Relaxed surfaces of Ba2CdTe3 (Pnma)

Miller indices refer to the conventional cell with roughly a = 9.8 Å, b = 4.8 Å, c = 19.1 Å. A slab's termination, or an adsorbate's site, needn't be the most stable one. Unless it was free, the lattice is the bulk crystal's, which may come from another functional.

A (101) slab (8 Ba, 4 Cd and 12 Te atoms), relaxed in r2SCAN+rVV10:
24
Lattice="4.761 0 0 0 21.5205 0 0 0 24.4595" pbc="T T F"
Te 1.19 2.275 8.594
Te 1.19 9.072 8.656
Cd 1.19 11.82 8.716
Te 3.571 13.336 8.803
Ba 1.19 5.818 9.726
Ba 1.19 20.481 10.02
Cd 3.571 2.309 10.134
Te 3.571 17.958 10.379
Ba 1.19 15.439 10.598
Ba 3.571 9.966 11.046
Te 3.571 4.67 11.753
Te 3.571 0.254 12.152
Te 1.19 12.254 12.307
Te 1.19 7.839 12.706
Ba 1.19 2.542 13.414
Ba 3.571 18.59 13.862
Te 1.19 16.072 14.081
Cd 1.19 10.2 14.326
Ba 3.571 13.548 14.44
Ba 3.571 6.69 14.733
Cd 3.571 0.689 15.743
Te 1.19 20.693 15.657
Te 3.571 3.437 15.804
Te 3.571 10.234 15.865

A (101) slab with O added as an adsorbate (16 Ba, 8 Cd, 1 O and 24 Te atoms), relaxed in r2SCAN+rVV10 with the first 28 atoms held:
49
Lattice="9.522 0 0 0 21.5205 0 0 0 24.4595" pbc="T T F"
Te 1.19 2.275 7.344
Te 5.951 2.275 7.344
Te 1.19 9.072 7.406
Te 5.951 9.072 7.406
Cd 1.19 11.82 7.466
Cd 5.951 11.82 7.466
Te 3.571 13.336 7.553
Te 8.332 13.336 7.553
Ba 1.19 5.818 8.476
Ba 5.951 5.818 8.476
Ba 1.19 20.481 8.77
Ba 5.951 20.481 8.77
Cd 3.571 2.309 8.884
Cd 8.332 2.309 8.884
Te 3.571 17.958 9.129
Te 8.332 17.958 9.129
Ba 1.19 15.439 9.348
Ba 5.951 15.439 9.348
Ba 3.571 9.966 9.796
Ba 8.332 9.966 9.796
Te 3.571 4.67 10.503
Te 8.332 4.67 10.503
Te 3.571 0.254 10.902
Te 8.332 0.254 10.902
Te 1.19 12.254 11.057
Te 5.951 12.254 11.057
Te 1.19 7.839 11.456
Te 5.951 7.839 11.456
Ba 5.95 2.522 12.171
Ba 1.191 2.602 12.229
Ba 3.567 18.572 12.605
Ba 8.335 18.572 12.605
Te 1.19 16.041 12.82
Te 5.951 16.053 12.825
O 1.194 6.67 13.067
Cd 5.952 10.176 13.06
Cd 1.19 10.26 13.117
Ba 3.581 13.551 13.199
Ba 8.321 13.551 13.198
Ba 3.573 6.587 13.629
Ba 8.328 6.583 13.618
Te 1.19 20.594 14.407
Te 5.951 20.575 14.397
Cd 3.577 0.582 14.467
Cd 8.324 0.582 14.464
Te 3.611 3.312 14.607
Te 8.29 3.312 14.608
Te 3.571 10.247 14.613
Te 8.332 10.25 14.615

A (101) slab with O added as an adsorbate (16 Ba, 8 Cd, 1 O and 24 Te atoms), relaxed in r2SCAN+rVV10 with the first 28 atoms held:
49
Lattice="9.522 0 0 0 21.5205 0 0 0 24.4595" pbc="T T F"
Te 1.19 2.275 7.344
Te 5.951 2.275 7.344
Te 1.19 9.072 7.406
Te 5.951 9.072 7.406
Cd 1.19 11.82 7.466
Cd 5.951 11.82 7.466
Te 3.571 13.336 7.553
Te 8.332 13.336 7.553
Ba 1.19 5.818 8.476
Ba 5.951 5.818 8.476
Ba 1.19 20.481 8.77
Ba 5.951 20.481 8.77
Cd 3.571 2.309 8.884
Cd 8.332 2.309 8.884
Te 3.571 17.958 9.129
Te 8.332 17.958 9.129
Ba 1.19 15.439 9.348
Ba 5.951 15.439 9.348
Ba 3.571 9.966 9.796
Ba 8.332 9.966 9.796
Te 3.571 4.67 10.503
Te 8.332 4.67 10.503
Te 3.571 0.254 10.902
Te 8.332 0.254 10.902
Te 1.19 12.254 11.057
Te 5.951 12.254 11.057
Te 1.19 7.839 11.456
Te 5.951 7.839 11.456
Ba 1.191 2.528 12.166
Ba 5.951 2.523 12.168
Ba 3.585 18.541 12.611
Ba 8.321 18.541 12.612
Te 1.193 16.05 12.782
Te 5.954 16.032 12.823
Cd 5.954 10.171 13.068
O 1.191 12.275 13.073
Ba 3.488 13.446 13.314
Ba 8.414 13.448 13.309
Ba 3.586 6.642 13.482
Ba 8.317 6.642 13.481
Cd 1.192 9.967 13.502
Te 1.191 20.66 14.391
Te 5.952 20.67 14.397
Cd 3.569 0.655 14.489
Cd 8.335 0.655 14.489
Te 3.571 3.403 14.557
Te 8.333 3.403 14.557
Te 3.693 10.038 14.762
Te 8.214 10.038 14.762

A (101) slab with O added as an adsorbate (16 Ba, 8 Cd, 1 O and 24 Te atoms), relaxed in r2SCAN+rVV10 with the first 28 atoms held:
49
Lattice="9.522 0 0 0 21.5205 0 0 0 24.4595" pbc="T T F"
Te 1.19 2.275 7.344
Te 5.951 2.275 7.344
Te 1.19 9.072 7.406
Te 5.951 9.072 7.406
Cd 1.19 11.82 7.466
Cd 5.951 11.82 7.466
Te 3.571 13.336 7.553
Te 8.332 13.336 7.553
Ba 1.19 5.818 8.476
Ba 5.951 5.818 8.476
Ba 1.19 20.481 8.77
Ba 5.951 20.481 8.77
Cd 3.571 2.309 8.884
Cd 8.332 2.309 8.884
Te 3.571 17.958 9.129
Te 8.332 17.958 9.129
Ba 1.19 15.439 9.348
Ba 5.951 15.439 9.348
Ba 3.571 9.966 9.796
Ba 8.332 9.966 9.796
Te 3.571 4.67 10.503
Te 8.332 4.67 10.503
Te 3.571 0.254 10.902
Te 8.332 0.254 10.902
Te 1.19 12.254 11.057
Te 5.951 12.254 11.057
Te 1.19 7.839 11.456
Te 5.951 7.839 11.456
Ba 5.951 2.569 11.711
Ba 1.189 3.039 12.56
Ba 3.56 18.457 12.574
Ba 8.343 18.458 12.574
Te 5.952 16.034 12.82
Te 1.189 16.035 12.853
Cd 5.949 10.122 13.092
Cd 1.19 10.17 13.083
Ba 3.577 13.458 13.194
Ba 8.326 13.457 13.195
Ba 3.249 6.478 13.621
Ba 8.652 6.481 13.618
O 1.193 5.1 13.74
Cd 3.757 0.472 14.066
Cd 8.147 0.478 14.08
Te 5.953 20.318 14.457
Te 1.191 20.907 14.484
Te 8.341 10.246 14.629
Te 3.559 10.251 14.631
Te 4.553 3.129 14.855
Te 7.351 3.138 14.855

A (101) slab with S added as an adsorbate (16 Ba, 8 Cd, 1 S and 24 Te atoms), relaxed in r2SCAN+rVV10 with the first 28 atoms held:
49
Lattice="9.522 0 0 0 21.5205 0 0 0 24.4595" pbc="T T F"
Te 1.19 2.275 7.344
Te 5.951 2.275 7.344
Te 1.19 9.072 7.406
Te 5.951 9.072 7.406
Cd 1.19 11.82 7.466
Cd 5.951 11.82 7.466
Te 3.571 13.336 7.553
Te 8.332 13.336 7.553
Ba 1.19 5.818 8.476
Ba 5.951 5.818 8.476
Ba 1.19 20.481 8.77
Ba 5.951 20.481 8.77
Cd 3.571 2.309 8.884
Cd 8.332 2.309 8.884
Te 3.571 17.958 9.129
Te 8.332 17.958 9.129
Ba 1.19 15.439 9.348
Ba 5.951 15.439 9.348
Ba 3.571 9.966 9.796
Ba 8.332 9.966 9.796
Te 3.571 4.67 10.503
Te 8.332 4.67 10.503
Te 3.571 0.254 10.902
Te 8.332 0.254 10.902
Te 1.19 12.254 11.057
Te 5.951 12.254 11.057
Te 1.19 7.839 11.456
Te 5.951 7.839 11.456
Ba 5.952 2.556 11.782
Ba 1.188 2.65 12.243
Ba 3.567 18.526 12.582
Ba 8.334 18.53 12.583
Te 1.188 16.085 12.846
Te 5.952 16.074 12.815
Cd 1.19 10.177 13.079
Cd 5.953 10.157 13.081
Ba 3.573 13.51 13.182
Ba 8.329 13.508 13.183
Ba 3.426 6.635 13.608
Ba 8.491 6.626 13.605
S 1.194 4.735 14.31
Cd 3.755 0.616 14.421
Cd 8.143 0.61 14.448
Te 1.188 20.97 14.362
Te 5.946 20.41 14.541
Te 3.568 10.283 14.619
Te 8.336 10.281 14.623
Te 4.515 3.303 14.851
Te 7.402 3.299 14.855

A (101) slab with S added as an adsorbate (16 Ba, 8 Cd, 1 S and 24 Te atoms), relaxed in r2SCAN+rVV10 with the first 28 atoms held:
49
Lattice="9.522 0 0 0 21.5205 0 0 0 24.4595" pbc="T T F"
Te 1.19 2.275 7.344
Te 5.951 2.275 7.344
Te 1.19 9.072 7.406
Te 5.951 9.072 7.406
Cd 1.19 11.82 7.466
Cd 5.951 11.82 7.466
Te 3.571 13.336 7.553
Te 8.332 13.336 7.553
Ba 1.19 5.818 8.476
Ba 5.951 5.818 8.476
Ba 1.19 20.481 8.77
Ba 5.951 20.481 8.77
Cd 3.571 2.309 8.884
Cd 8.332 2.309 8.884
Te 3.571 17.958 9.129
Te 8.332 17.958 9.129
Ba 1.19 15.439 9.348
Ba 5.951 15.439 9.348
Ba 3.571 9.966 9.796
Ba 8.332 9.966 9.796
Te 3.571 4.67 10.503
Te 8.332 4.67 10.503
Te 3.571 0.254 10.902
Te 8.332 0.254 10.902
Te 1.19 12.254 11.057
Te 5.951 12.254 11.057
Te 1.19 7.839 11.456
Te 5.951 7.839 11.456
Ba 1.19 2.563 12.169
Ba 5.951 2.562 12.182
Te 1.19 16.266 12.675
Ba 3.675 18.718 12.652
Ba 8.227 18.719 12.656
Te 5.951 16.123 12.819
Cd 1.189 10.209 13.087
Cd 5.95 10.207 13.069
Ba 3.554 13.527 13.3
Ba 8.336 13.517 13.291
Ba 3.571 6.732 13.493
Ba 8.332 6.731 13.493
Te 1.191 20.72 14.42
Te 5.952 20.769 14.485
Cd 3.55 0.743 14.561
Cd 8.353 0.743 14.56
Te 3.564 3.473 14.563
Te 8.339 3.473 14.564
Te 3.575 10.187 14.623
Te 8.325 10.184 14.623
S 1.181 14.903 14.674

A (101) slab with S added as an adsorbate (16 Ba, 8 Cd, 1 S and 24 Te atoms), relaxed in r2SCAN+rVV10 with the first 28 atoms held:
49
Lattice="9.522 0 0 0 21.5205 0 0 0 24.4595" pbc="T T F"
Te 1.19 2.275 7.344
Te 5.951 2.275 7.344
Te 1.19 9.072 7.406
Te 5.951 9.072 7.406
Cd 1.19 11.82 7.466
Cd 5.951 11.82 7.466
Te 3.571 13.336 7.553
Te 8.332 13.336 7.553
Ba 1.19 5.818 8.476
Ba 5.951 5.818 8.476
Ba 1.19 20.481 8.77
Ba 5.951 20.481 8.77
Cd 3.571 2.309 8.884
Cd 8.332 2.309 8.884
Te 3.571 17.958 9.129
Te 8.332 17.958 9.129
Ba 1.19 15.439 9.348
Ba 5.951 15.439 9.348
Ba 3.571 9.966 9.796
Ba 8.332 9.966 9.796
Te 3.571 4.67 10.503
Te 8.332 4.67 10.503
Te 3.571 0.254 10.902
Te 8.332 0.254 10.902
Te 1.19 12.254 11.057
Te 5.951 12.254 11.057
Te 1.19 7.839 11.456
Te 5.951 7.839 11.456
Ba 5.952 2.631 12.072
Ba 1.193 2.602 12.196
Ba 3.602 18.519 12.601
Ba 8.308 18.516 12.602
Te 1.193 15.973 12.769
Te 5.955 16.007 12.847
Cd 1.19 10.21 13.066
Cd 5.951 10.21 13.07
Ba 3.57 13.531 13.204
Ba 8.336 13.531 13.204
Ba 3.576 6.777 13.509
Ba 8.325 6.776 13.508
S 1.196 19.054 14.367
Cd 3.764 0.828 14.465
Cd 8.141 0.826 14.458
Te 3.637 3.556 14.529
Te 8.274 3.554 14.529
Te 5.952 20.654 14.484
Te 3.571 10.232 14.622
Te 8.332 10.232 14.622
Te 1.192 21.354 15.132

A (101) slab with S added as an adsorbate (16 Ba, 8 Cd, 1 S and 24 Te atoms), relaxed in r2SCAN+rVV10 with the first 28 atoms held:
49
Lattice="9.522 0 0 0 21.5205 0 0 0 24.4595" pbc="T T F"
Te 1.19 2.275 7.344
Te 5.951 2.275 7.344
Te 1.19 9.072 7.406
Te 5.951 9.072 7.406
Cd 1.19 11.82 7.466
Cd 5.951 11.82 7.466
Te 3.571 13.336 7.553
Te 8.332 13.336 7.553
Ba 1.19 5.818 8.476
Ba 5.951 5.818 8.476
Ba 1.19 20.481 8.77
Ba 5.951 20.481 8.77
Cd 3.571 2.309 8.884
Cd 8.332 2.309 8.884
Te 3.571 17.958 9.129
Te 8.332 17.958 9.129
Ba 1.19 15.439 9.348
Ba 5.951 15.439 9.348
Ba 3.571 9.966 9.796
Ba 8.332 9.966 9.796
Te 3.571 4.67 10.503
Te 8.332 4.67 10.503
Te 3.571 0.254 10.902
Te 8.332 0.254 10.902
Te 1.19 12.254 11.057
Te 5.951 12.254 11.057
Te 1.19 7.839 11.456
Te 5.951 7.839 11.456
Ba 1.206 2.605 12.148
Ba 5.919 2.537 12.152
Ba 8.19 18.437 12.552
Ba 3.52 18.627 12.786
Te 5.856 16.005 12.859
Te 1.149 16.054 12.858
Cd 1.188 10.199 13.073
Cd 5.944 10.203 13.072
Ba 3.531 13.517 13.215
Ba 8.311 13.537 13.201
Ba 3.577 6.677 13.49
Ba 8.328 6.754 13.496
Te 0.873 20.895 13.575
Te 6.088 20.63 14.502
Cd 8.18 0.835 14.564
Te 3.568 3.387 14.593
Te 8.325 3.542 14.571
Te 3.567 10.198 14.62
Te 8.328 10.24 14.618
Cd 3.849 0.707 14.951
S 2.363 20.259 15.394

A (101) slab with S added as an adsorbate (16 Ba, 8 Cd, 1 S and 24 Te atoms), relaxed in r2SCAN+rVV10 with the first 28 atoms held:
49
Lattice="9.522 0 0 0 21.5205 0 0 0 24.4595" pbc="T T F"
Te 1.19 2.275 7.344
Te 5.951 2.275 7.344
Te 1.19 9.072 7.406
Te 5.951 9.072 7.406
Cd 1.19 11.82 7.466
Cd 5.951 11.82 7.466
Te 3.571 13.336 7.553
Te 8.332 13.336 7.553
Ba 1.19 5.818 8.476
Ba 5.951 5.818 8.476
Ba 1.19 20.481 8.77
Ba 5.951 20.481 8.77
Cd 3.571 2.309 8.884
Cd 8.332 2.309 8.884
Te 3.571 17.958 9.129
Te 8.332 17.958 9.129
Ba 1.19 15.439 9.348
Ba 5.951 15.439 9.348
Ba 3.571 9.966 9.796
Ba 8.332 9.966 9.796
Te 3.571 4.67 10.503
Te 8.332 4.67 10.503
Te 3.571 0.254 10.902
Te 8.332 0.254 10.902
Te 1.19 12.254 11.057
Te 5.951 12.254 11.057
Te 1.19 7.839 11.456
Te 5.951 7.839 11.456
Ba 5.953 2.597 12.14
Ba 1.194 2.567 12.253
Ba 3.684 18.535 12.532
Ba 8.227 18.532 12.53
Te 5.953 15.997 12.844
Te 1.194 16.053 12.845
Cd 1.19 10.204 13.07
Cd 5.951 10.209 13.067
Ba 3.56 13.539 13.208
Ba 8.345 13.539 13.207
Ba 3.576 6.789 13.511
Ba 8.325 6.792 13.511
Te 3.64 3.614 14.57
Te 8.274 3.618 14.571
Te 3.571 10.251 14.623
Te 8.332 10.254 14.623
Te 1.19 19.294 14.631
Te 5.955 20.781 14.563
Cd 3.705 0.895 14.708
Cd 8.205 0.899 14.706
S 1.189 0.252 14.795

A (101) slab (16 Ba, 8 Cd and 24 Te atoms), relaxed in r2SCAN+rVV10 with the first 28 atoms held:
48
Lattice="9.522 0 0 0 21.5205 0 0 0 24.4595" pbc="T T F"
Te 1.19 2.275 7.344
Te 5.951 2.275 7.344
Te 1.19 9.072 7.406
Te 5.951 9.072 7.406
Cd 1.19 11.82 7.466
Cd 5.951 11.82 7.466
Te 3.571 13.336 7.553
Te 8.332 13.336 7.553
Ba 1.19 5.818 8.476
Ba 5.951 5.818 8.476
Ba 1.19 20.481 8.77
Ba 5.951 20.481 8.77
Cd 3.571 2.309 8.884
Cd 8.332 2.309 8.884
Te 3.571 17.958 9.129
Te 8.332 17.958 9.129
Ba 1.19 15.439 9.348
Ba 5.951 15.439 9.348
Ba 3.571 9.966 9.796
Ba 8.332 9.966 9.796
Te 3.571 4.67 10.503
Te 8.332 4.67 10.503
Te 3.571 0.254 10.902
Te 8.332 0.254 10.902
Te 1.19 12.254 11.057
Te 5.951 12.254 11.057
Te 1.19 7.839 11.456
Te 5.951 7.839 11.456
Ba 1.19 2.546 12.153
Ba 5.952 2.537 12.171
Ba 3.571 18.591 12.616
Ba 8.331 18.592 12.616
Te 1.19 16.073 12.829
Te 5.951 16.074 12.832
Cd 1.19 10.201 13.074
Cd 5.951 10.201 13.074
Ba 3.571 13.554 13.189
Ba 8.331 13.554 13.189
Ba 3.569 6.69 13.484
Ba 8.333 6.69 13.484
Te 1.19 20.681 14.417
Te 5.952 20.703 14.414
Cd 3.56 0.685 14.509
Cd 8.343 0.685 14.511
Te 3.569 3.432 14.552
Te 8.334 3.432 14.551
Te 3.571 10.241 14.611
Te 8.332 10.241 14.611
